Relaxed structures: P63/mmc ScAl3C3(10-14) on Fdd2 TiP2S6(110)

2 cells of ScAl3C3(10-14) on 1 of TiP2S6(110), with [1-210] along [1-10]; the film is strained by +3.7% and +0.6% in the plane and −0.5% along its normal. The learned potential PET-MAD placed the film on the substrate, for up to three pairs of terminations. DFT then relaxed up to 6 Å on each side of the interface, with the rest of the substrate held and the rest of the film rigid, and the same atoms of each slab alone.

The interface (120 Al, 120 C, 24 P, 72 S, 40 Sc and 12 Ti atoms), relaxed in r2SCAN+rVV10:
388
Lattice="6.7234 0 0 0 21.0637 0 0 0 57.6" pbc="T T F"
S 5.022 15.742 6.979
S 4.814 12.388 7.216
S 1.912 14.223 7.229
S 1.493 6.889 7.646
S 1.944 10.344 7.644
P 3.812 14.361 7.557
S 4.95 8.815 7.704
P 1.526 8.688 8.684
Ti 4.107 10.923 8.693
P 6.114 8.797 9.33
Ti 1.368 6.149 9.842
P 4.075 14.108 9.78
S 0.266 4.04 10.208
S 3.133 12.355 10.319
S 6.043 14.176 10.346
S 2.817 1.65 10.377
S 3.351 4.986 10.42
S 5.968 7.073 10.443
S 2.458 8.289 10.434
S 5.829 10.479 10.367
S 0.046 20.786 10.518
S 6.518 17.447 10.668
S 3.131 19.415 10.655
S 3.189 15.631 10.791
P 2.095 3.449 10.879
P 6.372 19.184 11.682
Ti 5.274 15.76 11.952
Ti 1.937 21.037 12.026
P 4.254 19.194 12.319
P 2.033 3.409 13.103
S 0.65 15.524 13.283
S 4.094 17.452 13.318
S 0.743 19.42 13.377
S 3.992 3.622 13.54
S 3.872 20.79 13.487
S 1.149 1.654 13.605
S 0.572 12.186 13.551
S 4.451 14.154 13.616
S 4.572 10.259 13.669
S 4.35 6.92 13.838
S 0.977 8.888 13.779
S 1.07 4.993 13.873
P 6.41 13.94 14.053
P 4.195 8.674 14.843
Ti 3.138 5.261 15.149
Ti 6.5 10.526 15.149
P 2.082 8.674 15.455
P 6.59 13.94 16.245
S 5.207 4.993 16.425
S 1.927 6.92 16.46
S 5.3 8.888 16.519
S 1.705 10.259 16.629
S 5.128 1.654 16.693
S 5.705 12.186 16.747
S 1.826 14.154 16.682
S 2.284 3.622 16.758
S 2.405 20.79 16.811
S 5.534 19.42 16.921
S 5.627 15.524 17.015
S 2.183 17.452 16.98
P 4.244 3.409 17.195
P 2.028 19.206 17.985
Ti 0.972 15.792 18.291
Ti 4.333 21.058 18.291
P 6.638 19.206 18.597
P 4.423 3.409 19.388
S 3.04 15.524 19.567
S 6.484 17.452 19.602
S 3.133 19.42 19.661
S 6.382 3.622 19.824
S 2.962 12.186 19.835
S 6.262 20.79 19.771
S 3.538 1.654 19.889
S 0.118 14.154 19.9
S 0.239 10.259 19.953
S 0.016 6.92 20.122
S 3.367 8.888 20.063
S 3.46 4.993 20.157
P 2.077 13.94 20.337
P 6.57 8.682 21.134
Ti 2.151 10.546 21.421
Ti 5.595 5.258 21.464
P 4.451 8.672 21.754
S 1.074 19.798 22.408
P 2.038 13.949 22.552
S 1.031 5.435 22.66
S 4.346 6.911 22.764
S 0.955 8.898 22.808
S 4.048 10.25 22.949
S 1.134 12.149 22.921
S 1.494 2.184 22.999
S 0.946 15.539 23.03
S 4.829 20.847 23.12
S 4.308 17.383 23.192
S 5.153 3.719 23.329
S 3.829 14.075 23.471
P 0.442 3.812 23.682
P 4.105 19.199 23.938
Ti 0.563 0.387 24.208
P 1.935 19.521 24.174
Ti 2.759 15.877 24.77
S 1.312 17.834 25.213
S 5.684 1.042 25.757
P 0.867 3.543 25.935
S 2.229 0.226 25.994
C 4.353 15.533 26.119
S 4.614 19.033 26.086
C 1.275 15.389 26.215
S 2.677 4.586 26.53
S 5.887 4.566 26.701
Al 6.144 14.902 26.691
Al 2.868 14.752 27.08
Al 4.468 17.072 27.346
C 2.727 1.107 27.441
C 6.101 1.09 27.471
Al 1.166 16.948 27.457
Al 6.24 11.954 27.683
C 1.1 10.848 27.837
Al 2.708 11.916 27.766
Sc 2.732 9.043 27.892
Sc 6.134 9.06 27.892
Sc 2.805 19.717 27.878
Sc 6.139 19.843 27.894
C 1.068 7.534 27.989
C 4.428 7.52 27.97
C 4.484 11.108 27.986
Al 2.722 6.353 28.161
Al 6.131 6.363 28.193
Al 2.722 2.989 28.269
Al 1.069 0.982 28.444
Al 4.393 0.966 28.421
Al 6.068 2.974 28.386
C 6.154 13.828 28.437
C 6.167 17.312 28.498
C 2.808 17.34 28.581
C 2.799 13.727 28.658
Al 4.517 13.048 29.258
C 1.054 2.83 29.354
C 4.372 2.807 29.355
C 1.08 20.232 29.4
C 4.46 20.243 29.417
Al 1.065 13.477 29.507
Al 6.087 15.558 29.64
Al 2.838 15.544 29.737
Al 1.078 10.43 29.849
Al 4.457 10.387 29.887
Sc 1.089 17.988 30.141
C 2.749 5.722 30.157
C 6.11 5.721 30.176
Sc 4.434 7.436 30.223
Sc 1.074 7.459 30.237
Sc 4.453 17.972 30.169
C 2.759 9.345 30.279
C 6.133 9.324 30.274
Al 1.071 4.544 30.428
Al 4.418 4.532 30.43
Al 2.765 20.394 30.643
Al 6.126 20.394 30.655
C 1.083 15.478 30.824
C 4.471 15.659 30.935
Al 4.43 1.83 31.046
C 1.076 12.164 30.963
C 4.463 12.155 30.988
Al 1.079 1.86 31.054
C 2.753 1.073 31.733
C 6.121 1.08 31.73
Al 2.766 11.501 31.69
Al 6.133 11.505 31.712
C 2.76 18.655 31.788
C 6.131 18.657 31.789
Al 1.081 13.822 32.141
Al 4.45 13.852 32.077
Al 2.763 8.726 32.224
Al 6.123 8.724 32.222
C 1.082 3.958 32.512
C 4.444 3.958 32.512
Sc 2.762 5.757 32.544
Sc 6.124 5.757 32.544
Sc 2.761 16.29 32.541
Sc 6.123 16.29 32.541
C 1.082 7.55 32.58
C 4.443 7.55 32.58
Al 2.763 2.787 32.89
Al 6.125 2.787 32.89
Al 1.079 18.691 32.985
Al 4.441 18.691 32.985
C 2.762 10.451 33.331
C 6.124 10.451 33.331
C 2.76 13.92 33.3
C 6.122 13.92 33.3
Al 2.762 20.986 33.333
Al 6.123 20.986 33.333
Al 1.081 9.882 34.123
Al 4.443 9.882 34.123
C 1.081 20.413 34.121
C 4.443 20.413 34.121
C 1.079 16.945 34.151
C 4.441 16.945 34.151
Al 2.76 12.178 34.466
Al 6.122 12.178 34.466
Al 1.082 7.014 34.567
Al 4.443 7.014 34.567
C 2.763 2.248 34.878
C 6.125 2.248 34.878
Sc 1.081 4.046 34.91
Sc 4.443 4.046 34.91
C 2.763 5.839 34.945
C 6.124 5.839 34.945
Sc 1.08 14.579 34.907
Sc 4.442 14.579 34.907
Al 1.082 1.076 35.255
Al 4.444 1.076 35.255
Al 2.76 16.98 35.351
Al 6.122 16.98 35.351
C 1.081 8.74 35.697
C 4.443 8.74 35.697
C 1.079 12.209 35.665
C 4.441 12.209 35.665
Al 1.081 19.276 35.699
Al 4.443 19.276 35.699
Al 2.762 8.171 36.488
Al 6.124 8.171 36.488
C 2.76 15.234 36.517
C 6.122 15.234 36.517
C 2.762 18.702 36.486
C 6.123 18.702 36.486
Al 1.079 10.467 36.831
Al 4.441 10.467 36.831
Al 2.763 5.303 36.933
Al 6.124 5.303 36.933
C 1.082 0.537 37.243
C 4.444 0.537 37.243
Sc 2.762 2.336 37.275
Sc 6.124 2.336 37.275
C 1.082 4.128 37.311
C 4.443 4.128 37.311
Sc 2.761 12.868 37.272
Sc 6.123 12.868 37.272
Al 2.763 20.429 37.621
Al 6.125 20.429 37.621
Al 1.079 15.269 37.716
Al 4.441 15.269 37.716
C 2.76 10.498 38.031
C 6.122 10.498 38.031
C 2.762 7.03 38.062
C 6.124 7.03 38.062
Al 2.762 17.565 38.064
Al 6.123 17.565 38.064
Al 1.081 6.461 38.854
Al 4.443 6.461 38.854
C 1.079 13.523 38.882
C 4.441 13.523 38.882
C 1.081 16.991 38.852
C 4.443 16.991 38.852
Al 2.76 8.756 39.197
Al 6.122 8.756 39.197
Al 1.082 3.593 39.298
Al 4.443 3.593 39.298
Sc 1.081 0.625 39.641
Sc 4.443 0.625 39.641
Sc 1.08 11.158 39.638
Sc 4.442 11.158 39.638
C 2.763 19.89 39.609
C 6.125 19.89 39.609
C 2.763 2.417 39.676
C 6.124 2.417 39.676
Al 1.082 18.718 39.986
Al 4.444 18.718 39.986
Al 2.76 13.558 40.082
Al 6.122 13.558 40.082
C 1.081 5.319 40.428
C 4.443 5.319 40.428
C 1.079 8.787 40.396
C 4.441 8.787 40.396
Al 1.081 15.854 40.43
Al 4.443 15.854 40.43
Al 2.762 4.75 41.219
Al 6.124 4.75 41.219
C 2.76 11.812 41.248
C 6.122 11.812 41.248
C 2.762 15.28 41.217
C 6.123 15.28 41.217
Al 1.079 7.045 41.563
Al 4.441 7.045 41.563
Al 2.763 1.882 41.664
Al 6.124 1.882 41.664
C 1.082 0.707 42.042
C 4.443 0.707 42.042
Sc 2.761 9.447 42.003
Sc 6.123 9.447 42.003
C 1.082 18.179 41.974
C 4.444 18.179 41.974
Sc 2.762 19.978 42.007
Sc 6.124 19.978 42.007
Al 1.079 11.848 42.447
Al 4.441 11.848 42.447
Al 2.763 17.008 42.352
Al 6.125 17.008 42.352
C 2.762 3.608 42.793
C 6.124 3.608 42.793
C 2.76 7.076 42.762
C 6.122 7.076 42.762
Al 2.762 14.143 42.795
Al 6.123 14.143 42.795
Al 1.081 3.039 43.585
Al 4.443 3.039 43.585
C 1.079 10.101 43.614
C 4.441 10.101 43.614
C 1.081 13.569 43.583
C 4.443 13.569 43.583
Al 2.76 5.334 43.928
Al 6.122 5.334 43.928
Al 1.082 0.171 44.029
Al 4.443 0.171 44.029
C 2.763 16.468 44.34
C 6.125 16.468 44.34
Sc 1.08 7.736 44.369
Sc 4.442 7.736 44.369
Sc 1.081 18.267 44.372
Sc 4.443 18.267 44.372
C 2.763 20.059 44.408
C 6.124 20.059 44.408
Al 1.082 15.297 44.717
Al 4.444 15.297 44.717
Al 2.76 10.137 44.813
Al 6.122 10.137 44.813
C 1.079 5.384 45.093
C 4.441 5.384 45.093
C 1.08 1.882 45.195
C 4.442 1.882 45.195
Al 1.079 12.415 45.156
Al 4.441 12.415 45.156
Al 2.761 1.145 45.907
Al 6.123 1.145 45.907
C 2.759 11.835 45.956
C 6.121 11.835 45.956
C 2.76 8.482 46.084
C 6.122 8.482 46.084
Al 1.08 3.643 46.225
Al 4.442 3.643 46.225
Al 2.761 19.489 46.512
Al 6.123 19.489 46.512
Sc 2.762 16.54 46.645
Sc 6.123 16.54 46.645
Sc 2.762 6.043 46.7
Sc 6.124 6.043 46.7
C 1.08 14.72 46.673
C 4.442 14.72 46.673
C 1.081 18.3 46.742
C 4.443 18.3 46.742
Al 2.761 13.582 47.029
Al 6.123 13.582 47.029
Al 1.081 8.446 47.277
Al 4.442 8.446 47.277
C 2.761 3.863 47.442
C 6.123 3.863 47.442
Al 2.76 10.609 47.501
Al 6.122 10.609 47.501
C 2.761 0.144 47.613
C 6.123 0.144 47.613
C 1.08 6.611 48.322
C 4.441 6.611 48.322
C 1.078 10.223 48.431
C 4.44 10.223 48.431
Al 1.081 0.319 48.538
Al 4.443 0.319 48.538
Al 2.762 2.175 48.578
Al 6.124 2.175 48.578
Al 1.08 17.603 48.639
Al 4.442 17.603 48.639
Sc 1.08 4.3 48.895
Sc 4.441 4.3 48.895
C 2.761 13.133 49.032
C 6.123 13.133 49.032
Sc 1.08 14.91 49.03
Sc 4.441 14.91 49.03
C 2.761 16.56 48.953
C 6.123 16.56 48.953
Al 1.08 12.088 49.121
Al 4.442 12.088 49.121
C 1.082 2.098 49.41
C 4.443 2.098 49.41
Al 2.76 7.036 49.385
Al 6.122 7.036 49.385
Al 1.073 9.138 50.151
Al 4.434 9.138 50.151
C 2.754 8.463 50.586
C 6.116 8.463 50.586

The strained slab of P63/mmc ScAl3C3(10-14) alone (120 Al, 120 C and 40 Sc atoms), relaxed in r2SCAN+rVV10:
280
Lattice="6.7234 0 0 0 21.0637 0 0 0 38.4" pbc="T T F"
C 1.12 15.556 7.084
C 4.481 15.556 7.084
Al 2.801 14.872 7.511
Al 6.162 14.872 7.511
C 2.801 0.849 8.225
C 6.163 0.849 8.225
Al 1.12 17.035 8.226
Al 4.481 17.035 8.226
Al 2.801 11.929 8.533
Al 6.163 11.929 8.533
Sc 2.801 9.085 8.619
Sc 6.163 9.085 8.619
C 1.12 10.861 8.607
C 4.482 10.861 8.607
C 1.121 7.437 8.707
C 4.482 7.437 8.707
Sc 2.801 19.721 8.733
Sc 6.163 19.721 8.733
Al 1.12 0.78 9.044
Al 4.482 0.78 9.044
Al 2.802 6.385 9.036
Al 6.163 6.385 9.036
Al 2.801 2.625 9.109
Al 6.163 2.625 9.109
C 2.801 13.785 9.236
C 6.162 13.785 9.236
C 2.801 17.423 9.361
C 6.162 17.423 9.361
C 1.12 2.815 10.055
C 4.482 2.815 10.055
Al 1.12 13.444 10.191
Al 4.481 13.444 10.191
C 1.12 20.178 10.226
C 4.482 20.178 10.226
Al 2.801 15.586 10.356
Al 6.162 15.586 10.356
Al 1.12 10.432 10.598
Al 4.482 10.432 10.598
C 2.802 5.719 10.93
C 6.163 5.719 10.93
Sc 1.12 17.989 10.926
Sc 4.482 17.989 10.926
Sc 1.121 7.49 11.024
Sc 4.483 7.49 11.024
C 2.801 9.304 11.002
C 6.163 9.304 11.002
Al 1.121 4.517 11.155
Al 4.483 4.517 11.155
Al 2.801 20.373 11.42
Al 6.163 20.373 11.42
C 1.119 15.492 11.569
C 4.481 15.492 11.569
Al 1.121 1.763 11.725
Al 4.483 1.763 11.725
C 1.12 12.164 11.7
C 4.481 12.164 11.7
C 2.802 1.065 12.472
C 6.163 1.065 12.472
Al 2.801 11.547 12.465
Al 6.162 11.547 12.465
C 2.8 18.631 12.569
C 6.162 18.631 12.569
Al 1.119 13.838 12.856
Al 4.481 13.838 12.856
Al 2.802 8.727 12.971
Al 6.163 8.727 12.971
C 1.121 3.947 13.253
C 4.483 3.947 13.253
Sc 2.802 5.746 13.285
Sc 6.163 5.746 13.285
C 1.121 7.538 13.321
C 4.483 7.538 13.321
Sc 2.8 16.279 13.282
Sc 6.162 16.279 13.282
Al 2.803 2.776 13.63
Al 6.164 2.776 13.63
Al 1.119 18.679 13.726
Al 4.481 18.679 13.726
C 2.799 13.908 14.04
C 6.161 13.908 14.04
C 2.802 10.44 14.072
C 6.163 10.44 14.072
Al 2.801 20.975 14.074
Al 6.163 20.975 14.074
Al 1.121 9.871 14.864
Al 4.483 9.871 14.864
C 1.119 16.933 14.892
C 4.48 16.933 14.892
C 1.121 20.401 14.861
C 4.482 20.401 14.861
Al 2.8 12.166 15.207
Al 6.161 12.166 15.207
Al 1.121 7.003 15.308
Al 4.483 7.003 15.308
C 2.802 2.236 15.619
C 6.164 2.236 15.619
Sc 1.119 14.568 15.648
Sc 4.481 14.568 15.648
Sc 1.121 4.035 15.651
Sc 4.483 4.035 15.651
C 2.802 5.828 15.686
C 6.164 5.828 15.686
Al 1.122 1.065 15.996
Al 4.484 1.065 15.996
Al 2.8 16.968 16.091
Al 6.162 16.968 16.091
C 1.121 8.729 16.438
C 4.483 8.729 16.438
C 1.119 12.197 16.406
C 4.48 12.197 16.406
Al 1.121 19.264 16.439
Al 4.482 19.264 16.439
Al 2.802 8.16 17.229
Al 6.163 8.16 17.229
C 2.801 18.691 17.227
C 6.163 18.691 17.227
C 2.799 15.222 17.258
C 6.161 15.222 17.258
Al 1.119 10.455 17.572
Al 4.48 10.455 17.572
Al 2.802 5.292 17.673
Al 6.164 5.292 17.673
C 1.121 0.525 17.984
C 4.483 0.525 17.984
Sc 2.802 2.324 18.016
Sc 6.163 2.324 18.016
Sc 2.8 12.857 18.013
Sc 6.162 12.857 18.013
C 1.121 4.117 18.052
C 4.483 4.117 18.052
Al 2.803 20.418 18.362
Al 6.164 20.418 18.362
Al 1.119 15.258 18.457
Al 4.481 15.258 18.457
C 2.802 7.018 18.803
C 6.163 7.018 18.803
C 2.799 10.486 18.772
C 6.161 10.486 18.772
Al 2.801 17.553 18.805
Al 6.163 17.553 18.805
Al 1.121 6.449 19.595
Al 4.483 6.449 19.595
C 1.119 13.512 19.623
C 4.48 13.512 19.623
C 1.121 16.98 19.593
C 4.482 16.98 19.593
Al 2.8 8.745 19.938
Al 6.161 8.745 19.938
Al 1.121 3.581 20.039
Al 4.483 3.581 20.039
C 2.802 19.878 20.35
C 6.164 19.878 20.35
Sc 1.121 0.613 20.382
Sc 4.483 0.613 20.382
C 2.802 2.406 20.417
C 6.164 2.406 20.417
Sc 1.119 11.146 20.379
Sc 4.481 11.146 20.379
Al 1.122 18.707 20.727
Al 4.484 18.707 20.727
Al 2.8 13.547 20.823
Al 6.162 13.547 20.823
C 1.119 8.776 21.137
C 4.48 8.776 21.137
C 1.121 5.307 21.169
C 4.483 5.307 21.169
Al 1.121 15.842 21.171
Al 4.482 15.842 21.171
Al 2.802 4.738 21.96
Al 6.163 4.738 21.96
C 2.799 11.801 21.989
C 6.161 11.801 21.989
C 2.801 15.269 21.958
C 6.163 15.269 21.958
Al 1.119 7.034 22.303
Al 4.48 7.034 22.303
Al 2.802 1.87 22.404
Al 6.164 1.87 22.404
Sc 2.8 9.435 22.744
Sc 6.162 9.435 22.744
C 1.121 18.167 22.715
C 4.483 18.167 22.715
Sc 2.802 19.966 22.747
Sc 6.163 19.966 22.747
C 1.121 0.695 22.783
C 4.483 0.695 22.783
Al 2.803 16.996 23.093
Al 6.164 16.996 23.093
Al 1.119 11.836 23.188
Al 4.481 11.836 23.188
C 2.802 3.596 23.534
C 6.163 3.596 23.534
C 2.799 7.065 23.503
C 6.161 7.065 23.503
Al 2.801 14.131 23.536
Al 6.163 14.131 23.536
Al 1.121 3.027 24.326
Al 4.483 3.027 24.326
C 1.121 13.558 24.324
C 4.482 13.558 24.324
C 1.119 10.09 24.354
C 4.48 10.09 24.354
Al 2.8 5.323 24.669
Al 6.161 5.323 24.669
Al 1.121 0.159 24.77
Al 4.483 0.159 24.77
Sc 1.119 7.724 25.11
Sc 4.481 7.724 25.11
C 2.802 16.456 25.081
C 6.164 16.456 25.081
Sc 1.121 18.255 25.113
Sc 4.483 18.255 25.113
C 2.802 20.048 25.148
C 6.164 20.048 25.148
Al 1.122 15.285 25.458
Al 4.484 15.285 25.458
Al 2.8 10.125 25.554
Al 6.162 10.125 25.554
C 1.119 5.372 25.834
C 4.481 5.372 25.834
C 1.12 1.871 25.936
C 4.481 1.871 25.936
Al 1.119 12.404 25.897
Al 4.48 12.404 25.897
Al 2.801 1.134 26.648
Al 6.163 1.134 26.648
C 2.799 11.823 26.697
C 6.16 11.823 26.697
C 2.8 8.47 26.825
C 6.162 8.47 26.825
Al 1.12 3.632 26.966
Al 4.481 3.632 26.966
Al 2.801 19.477 27.253
Al 6.163 19.477 27.253
Sc 2.802 6.031 27.441
Sc 6.163 6.031 27.441
C 1.119 14.709 27.414
C 4.481 14.709 27.414
Sc 2.801 16.529 27.386
Sc 6.163 16.529 27.386
C 1.121 18.289 27.483
C 4.482 18.289 27.483
Al 2.801 13.57 27.77
Al 6.163 13.57 27.77
Al 1.12 8.434 28.018
Al 4.482 8.434 28.018
C 2.801 3.852 28.183
C 6.163 3.852 28.183
Al 2.8 10.597 28.241
Al 6.162 10.597 28.241
C 2.801 0.133 28.354
C 6.162 0.133 28.354
C 1.119 6.599 29.062
C 4.481 6.599 29.062
C 1.118 10.211 29.171
C 4.479 10.211 29.171
Al 1.12 0.307 29.279
Al 4.482 0.307 29.279
Al 2.801 2.164 29.318
Al 6.163 2.164 29.318
Al 1.12 17.591 29.38
Al 4.481 17.591 29.38
Sc 1.119 4.288 29.635
Sc 4.481 4.288 29.635
C 2.801 16.548 29.694
C 6.162 16.548 29.694
C 2.801 13.121 29.773
C 6.163 13.121 29.773
Sc 1.119 14.898 29.771
Sc 4.481 14.898 29.771
Al 1.12 12.076 29.862
Al 4.481 12.076 29.862
Al 2.8 7.024 30.126
Al 6.162 7.024 30.126
C 1.121 2.087 30.151
C 4.483 2.087 30.151
Al 1.112 9.126 30.892
Al 4.474 9.126 30.892
C 2.793 8.452 31.327
C 6.155 8.452 31.327
